Relaxed structures from a DFT study of randomly placed Ru atoms on Ta sites in TaC (Fm-3m); 2.9 per 100 lattice sites, or 6% of the Ta sites

They can include metastable forms, forms that only their symmetry keeps from distorting, and reference structures, such as a clean host or a free molecule. Many lattices were held, and may come from another functional. Learned potentials proposed many of the starting structures, and made any amorphous part.

A periodic cell (104 C, 6 Ru and 98 Ta atoms), relaxed in PBEsol with the lattice free:
208
Lattice="6.6652 -8.8802 6.6567 -11.086 -6.6446 -0.0018 4.4412 -6.6589 -11.0904" pbc="T T T"
C -4.419 -15.493 -8.87
C -2.243 -13.32 -8.878
Ta 0.053 -13.301 -8.867
Ta -2.23 -11.1 -8.878
C -0.003 -11.09 -8.871
Ta 2.226 -11.092 -8.874
C -4.428 -11.039 -8.887
C -2.219 -8.87 -8.872
Ta 0.01 -8.881 -8.857
C 2.234 -8.871 -8.874
Ta 4.464 -8.854 -8.868
C 4.414 -6.664 -8.882
Ta 2.144 -6.645 -8.856
Ru -4.493 -13.2 -8.819
Ru -2.238 -17.656 -6.678
Ta -4.395 -15.556 -6.651
C -2.197 -15.49 -6.654
Ta -0.002 -15.503 -6.693
Ta -2.232 -13.265 -6.669
C 4.458 -13.31 -6.657
C -6.653 -11.088 -6.653
Ta -4.427 -11.097 -6.685
C -2.203 -11.087 -6.657
C 6.644 -11.099 -6.659
C -4.431 -8.869 -6.662
Ta -2.205 -8.878 -6.661
C 0.006 -8.865 -6.651
Ta 2.204 -8.856 -6.701
C 4.448 -8.878 -6.655
Ta 4.523 -6.672 -6.677
Ru 0.008 -6.63 -6.679
Ta 2.202 -4.48 -6.666
C -0.042 -17.761 -6.642
C 2.222 -15.547 -6.64
C -4.415 -13.322 -6.635
C 0.003 -13.33 -6.65
Ta 2.242 -13.313 -6.638
Ta 6.653 -13.287 -6.644
Ta 0.03 -11.15 -6.648
C 2.22 -11.082 -6.643
Ta 4.387 -11.09 -6.647
C 2.233 -6.669 -6.644
Ta -2.206 -15.545 -4.456
Ta 6.679 -15.537 -4.52
Ta 8.901 -13.311 -4.453
Ta 6.681 -11.093 -4.456
Ta 0.013 -8.86 -4.451
C 0.007 -6.656 -4.456
C -4.429 -6.65 -4.451
Ta 0.011 -4.45 -4.452
C 0.019 -19.969 -4.439
Ta 2.223 -19.981 -4.431
Ta 0.001 -17.755 -4.438
C 2.216 -17.758 -4.437
Ta 4.446 -17.75 -4.429
C 6.67 -17.753 -4.43
C -2.2 -17.749 -4.446
C -4.416 -15.527 -4.439
C 0.002 -15.534 -4.429
Ta 2.212 -15.54 -4.427
C 4.447 -15.532 -4.425
C 8.893 -15.528 -4.433
Ta -4.413 -13.314 -4.366
C -2.207 -13.314 -4.44
Ta 0.006 -13.315 -4.426
C 2.229 -13.311 -4.424
Ta 4.451 -13.318 -4.427
C 6.677 -13.316 -4.435
Ta -6.65 -11.096 -4.438
C -4.429 -11.087 -4.447
Ta -2.204 -11.08 -4.43
C 0.014 -11.086 -4.431
Ta 2.225 -11.066 -4.413
C 4.451 -11.096 -4.435
C -6.651 -8.869 -4.448
Ta -4.429 -8.861 -4.446
C -2.206 -8.868 -4.446
C 2.232 -8.875 -4.418
Ta 4.457 -8.875 -4.439
Ta -2.203 -6.658 -4.446
Ta 2.215 -6.673 -4.434
C 4.444 -6.663 -4.449
C 2.22 -4.449 -4.438
Ta 0.042 -20.032 -2.176
Ta -2.205 -17.753 -2.172
C 0.001 -17.783 -2.228
Ta 2.196 -17.674 -2.223
Ru 0.126 -15.613 -2.222
Ta -4.413 -15.542 -2.229
C -2.145 -15.531 -2.224
C 2.292 -15.53 -2.218
Ta 4.55 -15.528 -2.191
C 6.676 -15.535 -2.235
Ta 2.203 -13.389 -2.215
C -4.424 -13.315 -2.219
Ta -2.192 -13.316 -2.22
C 0.009 -13.335 -2.218
C 4.442 -13.318 -2.213
Ta 6.679 -13.3 -2.214
C 8.904 -13.318 -2.225
C -6.65 -11.091 -2.228
Ta -4.421 -11.087 -2.214
C -2.19 -11.088 -2.218
C 2.234 -11.129 -2.22
Ta 4.459 -11.098 -2.223
C 6.672 -11.097 -2.226
Ta 0.031 -11.013 -2.224
Ru 2.137 -8.951 -2.161
Ta -6.641 -8.869 -2.215
C -4.431 -8.871 -2.214
Ta -2.256 -8.864 -2.225
C -0.018 -8.853 -2.232
C 4.404 -8.881 -2.224
C -8.865 -8.848 -2.223
Ta -4.429 -6.655 -2.22
C -2.202 -6.65 -2.228
Ta 0.026 -6.652 -2.176
C 2.224 -6.693 -2.229
Ta 4.423 -6.674 -2.219
C -6.663 -6.65 -2.21
C 0.003 -4.453 -2.228
Ta -2.219 -4.427 -2.224
Ta 2.215 -4.388 -2.203
Ta 0.006 -2.27 -2.219
Ta -4.431 -13.326 -0.068
C -2.203 -17.75 0.001
Ta 0.017 -17.73 -0.025
C -4.422 -15.52 0.001
Ta -2.196 -15.507 0.012
C 0.004 -15.52 -0.004
Ta 2.164 -15.53 -0.012
C 4.452 -15.535 0.006
C -2.213 -13.303 0.012
Ta 0.011 -13.3 -0.011
C 2.234 -13.308 -0.005
Ta 4.464 -13.328 -0.001
C 6.668 -13.305 0
Ta -6.655 -11.088 -0.05
C -4.429 -11.096 0.02
Ta -2.208 -11.091 -0.003
C 0.017 -11.089 -0.008
Ta 2.234 -11.077 -0.027
C 4.447 -11.1 -0.006
Ta 6.661 -11.042 0
Ta -8.867 -8.866 0.004
C -6.65 -8.871 0.013
Ta -4.438 -8.872 0.025
C -2.205 -8.874 0.002
Ta 0.034 -8.886 -0.02
C 2.236 -8.87 0.017
Ta 4.443 -8.873 -0.008
C -8.866 -6.652 0.025
Ta -6.653 -6.652 -0.007
Ta -2.222 -6.658 -0.012
C 0.01 -6.657 -0.001
Ta 2.243 -6.66 -0.017
C 4.449 -6.658 0.011
C -4.434 -6.65 0.007
C -6.661 -4.435 0.003
Ta -4.442 -4.427 0.01
C -2.213 -4.432 -0.002
Ta 0.021 -4.427 -0.001
C 2.228 -4.444 0.014
Ta -2.213 -2.209 0.019
C 0.004 -2.212 0.002
Ta -2.207 -17.755 2.203
Ta -4.426 -15.512 2.232
C -2.205 -15.523 2.22
C -4.425 -13.311 2.221
Ta -2.22 -13.295 2.243
C 0.006 -13.312 2.215
Ta 2.231 -13.32 2.207
C 4.454 -13.315 2.212
C -6.651 -11.092 2.217
Ta -4.46 -11.118 2.249
C -2.225 -11.094 2.225
Ta 0.017 -11.103 2.215
C 2.232 -11.089 2.204
Ta 4.449 -11.09 2.211
C 6.663 -11.101 2.22
Ta -6.653 -8.889 2.242
C -4.436 -8.879 2.222
Ta -2.214 -8.884 2.227
C 0.008 -8.873 2.206
C 4.446 -8.866 2.218
C -2.208 -6.66 2.216
Ta -0.003 -6.653 2.204
C 2.231 -6.661 2.219
Ta 2.243 -4.484 2.228
C 0.015 -4.428 2.22
Ta 0.011 -15.518 2.274
Ta 2.23 -8.86 2.283
Ta 4.457 -6.648 2.263
C -4.425 -15.512 4.445
Ta -2.23 -15.531 4.397
Ru -4.331 -13.254 4.432
Ta 0.052 -13.311 4.441
C 2.234 -13.313 4.439
Ta -2.215 -11.125 4.442
C -0.01 -11.093 4.438
Ta 2.223 -11.096 4.434
C 4.449 -11.089 4.441
Ta 0.002 -8.872 4.439
C 2.235 -8.864 4.43
Ta 4.471 -8.899 4.435
C 4.496 -6.609 4.443
C -2.171 -13.319 4.451
Ta -4.412 -15.522 6.65

A periodic cell (104 C, 6 Ru and 98 Ta atoms), relaxed in PBEsol with the lattice free:
208
Lattice="-11.0863 0 -6.6496 -4.4432 8.8678 8.8806 4.4417 8.8648 -8.8782" pbc="T T T"
Ta -4.419 8.838 -13.3
C -6.652 8.86 -13.313
C -6.651 6.648 -11.093
Ta -8.857 6.726 -11.063
Ta -6.655 8.869 -11.08
C -4.437 8.865 -11.089
Ta -2.215 8.858 -11.09
C -6.66 11.081 -11.082
Ta -4.451 11.081 -11.095
C -8.87 13.272 -11.07
Ta -4.444 6.643 -11.036
C 0.002 8.862 -11.045
Ru -8.956 8.753 -8.97
Ta -8.857 4.373 -8.89
C -6.653 4.435 -8.881
C -8.863 6.604 -8.864
Ta -6.667 6.66 -8.866
C -4.433 6.658 -8.868
Ta -2.194 6.654 -8.884
C -6.694 8.875 -8.866
Ta -4.432 8.875 -8.869
C -2.163 8.865 -8.878
C 2.265 8.862 -8.893
Ta -6.655 11.084 -8.858
C -4.429 11.072 -8.869
Ta -2.219 11.073 -8.875
C -6.66 13.298 -8.868
C -8.858 11.025 -8.812
Ta -8.873 13.323 -8.825
Ru 0.109 8.917 -8.746
C -6.656 2.209 -6.655
C -8.871 4.445 -6.657
Ta -6.647 4.431 -6.661
Ta -2.209 4.434 -6.657
Ta -8.871 6.613 -6.66
C 2.223 6.649 -6.655
C -6.655 6.662 -6.651
Ta -4.437 6.658 -6.678
C -2.21 6.652 -6.658
Ta 0.014 6.661 -6.67
Ta -11.055 8.908 -6.677
C -8.861 8.865 -6.732
Ta -6.656 8.893 -6.657
C -4.432 8.872 -6.661
Ta -2.216 8.862 -6.661
Ta 2.193 8.866 -6.737
C -6.691 11.09 -6.655
Ta -4.379 11.084 -6.656
Ta -0.011 11.064 -6.663
C 2.206 11.073 -6.656
C -8.868 13.292 -6.662
Ta -6.681 13.303 -6.665
C -6.68 15.513 -6.652
Ru -8.956 15.577 -6.679
Ta -8.865 2.28 -6.59
C -4.427 4.437 -6.646
C -11.081 6.67 -6.646
C -0.004 8.864 -6.598
C -2.202 11.082 -6.647
Ta -11.047 13.303 -6.606
C -4.432 13.297 -6.648
Ta -2.193 13.294 -6.642
Ru -8.96 10.977 -6.525
Ta -4.438 8.87 -4.451
C 2.227 8.888 -4.49
Ta -6.668 11.082 -4.463
Ta 2.22 11.081 -4.452
Ta -8.853 13.31 -4.478
Ru 0.013 13.392 -4.503
Ta -11.098 2.209 -4.431
C -8.863 2.21 -4.424
Ta -6.625 2.208 -4.431
C -4.44 2.211 -4.436
C -11.097 4.433 -4.427
Ta -8.878 4.443 -4.432
C -6.653 4.434 -4.434
Ta -4.429 4.441 -4.406
C -2.208 4.436 -4.442
Ta 0.017 4.427 -4.434
C 0.016 6.647 -4.438
Ta -11.088 6.652 -4.421
C -8.867 6.67 -4.435
Ta -6.654 6.66 -4.438
C -4.434 6.651 -4.446
Ta -2.208 6.659 -4.432
Ta 0.043 8.833 -4.365
C -11.082 8.876 -4.443
Ta -8.885 8.891 -4.43
C -6.667 8.875 -4.445
C -2.198 8.873 -4.436
Ta -11.074 11.082 -4.445
C -8.869 11.091 -4.381
C -4.442 11.087 -4.439
Ta -2.197 11.083 -4.412
C 0.013 11.118 -4.424
C -11.078 13.301 -4.429
C -6.658 13.301 -4.439
Ta -4.485 13.305 -4.436
C -2.209 13.292 -4.433
Ta -11.087 15.525 -4.443
C -8.871 15.511 -4.441
Ta -6.658 15.522 -4.443
C -4.431 15.518 -4.438
C -6.656 2.214 -2.214
Ta -4.421 2.203 -2.204
C -2.211 2.21 -2.216
Ta -0.001 2.215 -2.217
Ta -11.047 4.429 -2.197
C -8.87 4.432 -2.207
Ta -6.67 4.437 -2.208
C -4.442 4.428 -2.215
Ta -2.214 4.432 -2.227
C 0.006 4.442 -2.223
Ta -8.885 6.647 -2.207
C -6.656 6.65 -2.217
Ta -4.43 6.647 -2.224
C -11.106 6.655 -2.209
C -2.202 6.652 -2.213
Ta 0.028 6.67 -2.213
C -13.308 8.834 -2.206
Ta -11.113 8.882 -2.208
C -8.878 8.868 -2.221
Ta -6.642 8.859 -2.225
C -4.435 8.867 -2.216
Ta -2.265 8.868 -2.217
C -0.019 8.88 -2.209
Ru -13.308 11.028 -2.207
C -11.094 11.087 -2.216
Ta -8.833 11.094 -2.173
C -6.659 11.085 -2.219
Ta -4.459 11.098 -2.221
C -2.206 11.085 -2.22
Ta 0.06 11.083 -2.201
Ta -11.098 13.294 -2.219
C -8.875 13.302 -2.224
Ta -6.663 13.309 -2.203
C -4.43 13.305 -2.219
Ta -2.189 13.302 -2.213
C 0.018 13.288 -2.242
C -6.663 15.517 -2.221
Ta -4.44 15.515 -2.228
C -2.209 15.514 -2.223
Ta 0.023 15.498 -2.204
Ta -4.418 4.475 -0.054
Ta -2.254 11.098 -0.053
C -4.443 2.225 0.002
Ta -2.227 2.206 -0.003
C 0.001 2.202 -0.002
Ta -8.881 4.419 0.025
C -6.649 4.427 0.012
C -2.216 4.424 0.006
Ta -0.009 4.43 -0.006
C -13.309 6.646 -0.001
Ta -11.103 6.645 0.011
Ta -6.651 6.644 0.003
Ta -2.209 6.645 0.016
C -8.877 6.652 0.011
C -4.436 6.657 0.016
Ta -13.306 8.87 -0.006
C -11.098 8.863 0.009
Ta -8.884 8.863 0.013
C -6.66 8.866 0.005
Ta -4.434 8.867 0.015
C -2.203 8.87 0.011
C -13.32 11.075 0.012
Ta -11.119 11.081 0.002
C -8.877 11.083 0.006
Ta -6.629 11.093 0.015
C -4.431 11.073 0.014
C -0.022 11.102 -0.002
Ta -8.886 13.307 0.008
C -6.654 13.308 0.009
Ta -4.433 13.252 -0.002
C -2.202 13.308 0
C -4.44 15.545 -0.003
Ta -2.28 15.514 -0.01
C -0.031 15.504 -0.004
C -4.435 4.416 2.194
Ta -2.227 4.422 2.236
Ta -8.823 6.643 2.231
C -6.645 6.643 2.231
C -2.232 6.652 2.223
Ta -15.455 8.837 2.221
Ta -11.118 8.85 2.227
C -13.306 8.891 2.225
C -8.883 8.863 2.22
Ta -6.65 8.871 2.235
C -4.429 8.862 2.228
Ta -2.205 8.893 2.238
Ta -8.887 11.085 2.206
C -6.648 11.084 2.232
Ta -4.414 11.096 2.242
C -2.209 11.084 2.224
C -4.435 13.315 2.225
Ta -2.221 13.288 2.219
Ta -4.454 6.622 2.255
Ta -6.644 6.635 4.446
Ta -2.237 6.564 4.392
C -11.091 8.863 4.444
Ta -8.878 8.858 4.404
C -6.651 8.866 4.45
Ta -4.415 8.932 4.448
Ta -6.719 11.087 4.449
C -4.439 11.091 4.445
C -2.22 13.291 4.434
C -4.437 6.692 4.46
Ta -6.667 8.864 6.661
C -4.433 8.86 6.662

A periodic cell (104 C, 6 Ru and 98 Ta atoms), relaxed in PBEsol with the lattice free:
208
Lattice="-0.0003 -8.8603 8.8609 -4.4405 8.8848 8.8855 -13.3046 -2.2172 -2.2169" pbc="T T T"
C -13.301 -2.216 0.001
Ta -11.105 -2.212 0.004
C -8.874 -2.203 0.008
Ta -6.652 -2.216 0.013
Ta -8.855 -0.016 -0.002
C -6.653 0.006 0.024
C -13.315 -4.431 2.219
Ta -11.142 -4.436 2.213
C -8.859 -4.421 2.214
Ta -13.302 -2.208 2.228
C -11.074 -2.209 2.222
Ta -8.818 -2.192 2.228
C -6.655 -2.201 2.211
Ta -4.49 -2.23 2.205
C -2.235 -2.22 2.223
C -13.312 0.012 2.226
Ta -11.129 0.009 2.209
C -8.849 0.031 2.215
C -4.434 -0.006 2.216
Ta -2.178 -0.003 2.212
Ta -4.49 2.206 2.213
C -2.234 2.219 2.224
Ru -6.613 0.119 2.274
C -13.288 -6.646 4.434
Ta -11.054 -6.643 4.446
C -8.867 -6.628 4.368
Ta -6.712 -6.616 4.431
Ta -13.303 -4.427 4.441
C -11.073 -4.427 4.443
Ta -8.849 -4.42 4.382
Ta -4.448 -4.43 4.436
C -2.23 -4.435 4.428
C -13.302 -2.21 4.443
Ta -11.077 -2.211 4.442
C -8.866 -2.212 4.434
Ta -6.657 -2.222 4.4
C -4.438 -2.215 4.425
Ta -2.205 -2.165 4.439
Ta -13.302 0.009 4.447
C -11.082 0.012 4.432
Ta -8.851 -0.003 4.427
Ta -4.473 0.002 4.421
C -2.233 0.007 4.437
Ta -15.524 2.23 4.436
C -13.308 2.227 4.446
Ta -11.089 2.224 4.432
C -8.871 2.227 4.42
Ta -6.657 2.237 4.419
C -4.439 2.219 4.434
Ta -2.211 2.21 4.419
C -15.527 4.448 4.45
C -2.223 4.437 4.444
C -6.653 -4.422 4.479
C -6.657 0.01 4.452
Ru -8.854 -6.745 6.519
C -13.294 -8.858 6.641
Ta -13.374 -6.644 6.648
Ta -4.375 -6.642 6.629
C -2.214 -6.646 6.639
C -4.448 -4.433 6.647
Ta -2.217 -4.435 6.62
Ta -8.864 -2.181 6.628
C -2.224 -2.216 6.647
C -4.44 0.006 6.647
C -6.661 2.228 6.646
Ta -11.094 4.46 6.622
C -8.863 -8.897 6.659
Ta -11.059 -8.834 6.65
C -11.078 -6.636 6.652
C -6.655 -6.644 6.652
C -8.87 -4.479 6.668
C -13.285 -4.432 6.655
Ta -11.028 -4.442 6.672
Ta -6.709 -4.442 6.721
C -15.523 -2.203 6.657
Ta -13.283 -2.218 6.665
C -11.074 -2.224 6.664
C -6.663 -2.223 6.658
Ta -4.457 -2.219 6.66
Ta -15.535 0.008 6.665
C -13.308 0.015 6.656
Ta -11.084 -0.003 6.665
C -8.871 0.003 6.656
Ta -6.654 -0.008 6.701
Ta -2.225 0.005 6.663
C -15.524 2.225 6.658
Ta -13.296 2.247 6.684
C -11.09 2.227 6.655
Ta -8.882 2.204 6.657
Ta -4.443 2.224 6.657
C -2.22 2.228 6.652
Ta -15.524 4.442 6.665
C -13.309 4.446 6.669
C -8.879 4.44 6.653
C -4.437 4.445 6.658
Ta -6.658 4.463 6.671
Ta -13.294 6.617 6.669
C -11.089 6.674 6.676
Ta -8.88 6.676 6.713
C -8.867 -6.654 8.778
Ta -6.658 2.232 8.846
Ta -4.456 -8.853 8.863
C -2.224 -8.86 8.858
Ta -13.291 -8.845 8.86
C -11.078 -8.845 8.863
Ta -2.221 -6.657 8.92
C -13.288 -6.635 8.858
Ta -11.052 -6.616 8.857
Ta -6.681 -6.649 8.874
C -4.451 -6.646 8.854
Ru -8.874 -4.533 8.917
C -15.524 -4.419 8.873
Ta -13.369 -4.419 8.87
C -11.083 -4.418 8.877
C -6.661 -4.428 8.868
Ta -4.369 -4.433 8.866
C -2.22 -4.428 8.859
Ta -15.524 -2.192 8.871
C -13.293 -2.211 8.877
Ta -11.038 -2.218 8.874
C -8.875 -2.244 8.917
Ta -6.714 -2.208 8.891
C -4.448 -2.213 8.874
Ta -2.217 -2.198 8.851
C -15.527 0.014 8.881
Ta -13.293 -0.008 8.864
C -11.084 0.006 8.886
Ta -8.875 0.037 8.89
C -6.665 0.007 8.884
Ta -4.454 0.01 8.873
Ta -15.551 2.228 8.88
C -13.313 2.236 8.875
Ta -11.086 2.234 8.88
C -8.874 2.231 8.884
C -4.443 2.228 8.879
C -11.091 4.449 8.919
Ta -8.896 4.44 8.87
C -6.664 4.447 8.895
Ta -4.445 4.443 8.873
C -15.519 4.453 8.884
Ta -13.282 4.475 8.9
C -8.875 6.665 8.889
Ta -6.657 6.67 8.89
C -4.441 6.666 8.882
Ta -6.713 -4.346 11.04
Ta -13.296 2.242 11.034
Ta -13.278 -6.624 11.074
C -11.065 -6.619 11.073
Ta -8.869 -6.646 11.07
C -6.677 -6.582 11.069
Ta -15.526 -4.415 11.103
C -13.295 -4.415 11.087
Ta -11.058 -4.392 11.08
C -8.88 -4.358 11.067
C -4.455 -4.426 11.083
Ta -2.215 -4.428 11.101
C -15.538 -2.189 11.092
Ta -13.361 -2.21 11.084
C -11.059 -2.194 11.093
C -6.626 -2.195 11.092
Ta -4.368 -2.198 11.091
Ta -15.473 0.03 11.094
C -13.293 0.018 11.102
Ta -11.085 -0.035 11.109
Ta -6.688 -0.001 11.088
C -4.45 0.019 11.096
C -8.878 0.06 11.095
C -15.524 2.238 11.104
C -11.092 2.207 11.098
C -6.667 2.224 11.105
Ta -4.448 2.233 11.106
Ta -8.891 2.303 11.111
Ta -6.607 4.445 11.119
C -4.439 4.446 11.099
C -8.874 4.459 11.1
Ta -4.439 6.663 11.103
Ru -8.791 -2.141 11.172
Ru -11.079 4.353 11.198
Ta -13.301 -4.417 13.298
C -11.085 -4.415 13.289
Ta -8.873 -4.391 13.321
C -6.667 -4.418 13.284
Ta -4.461 -4.416 13.3
Ta -15.513 -2.191 13.314
C -13.305 -2.186 13.307
Ta -11.087 -2.199 13.322
C -8.881 -2.184 13.34
Ta -6.682 -2.236 13.291
C -4.451 -2.193 13.305
C -15.533 0.028 13.315
Ta -13.312 0.042 13.342
C -11.088 0.035 13.313
Ta -8.856 0.026 13.301
C -6.655 0.02 13.3
Ta -4.435 0.037 13.318
C -8.926 2.241 13.308
Ru -6.764 2.236 13.305
C -4.475 2.236 13.312
Ta -4.448 4.436 13.325
C -15.525 -2.185 15.531
C -6.66 -2.186 15.514
Ta -4.447 -2.195 15.52
Ta -11.104 0.031 15.494
C -8.883 0.031 15.522
Ta -6.667 0.026 15.518
C -4.439 0.025 15.527
Ta -4.459 2.242 15.519
Ta -4.444 0.03 17.737
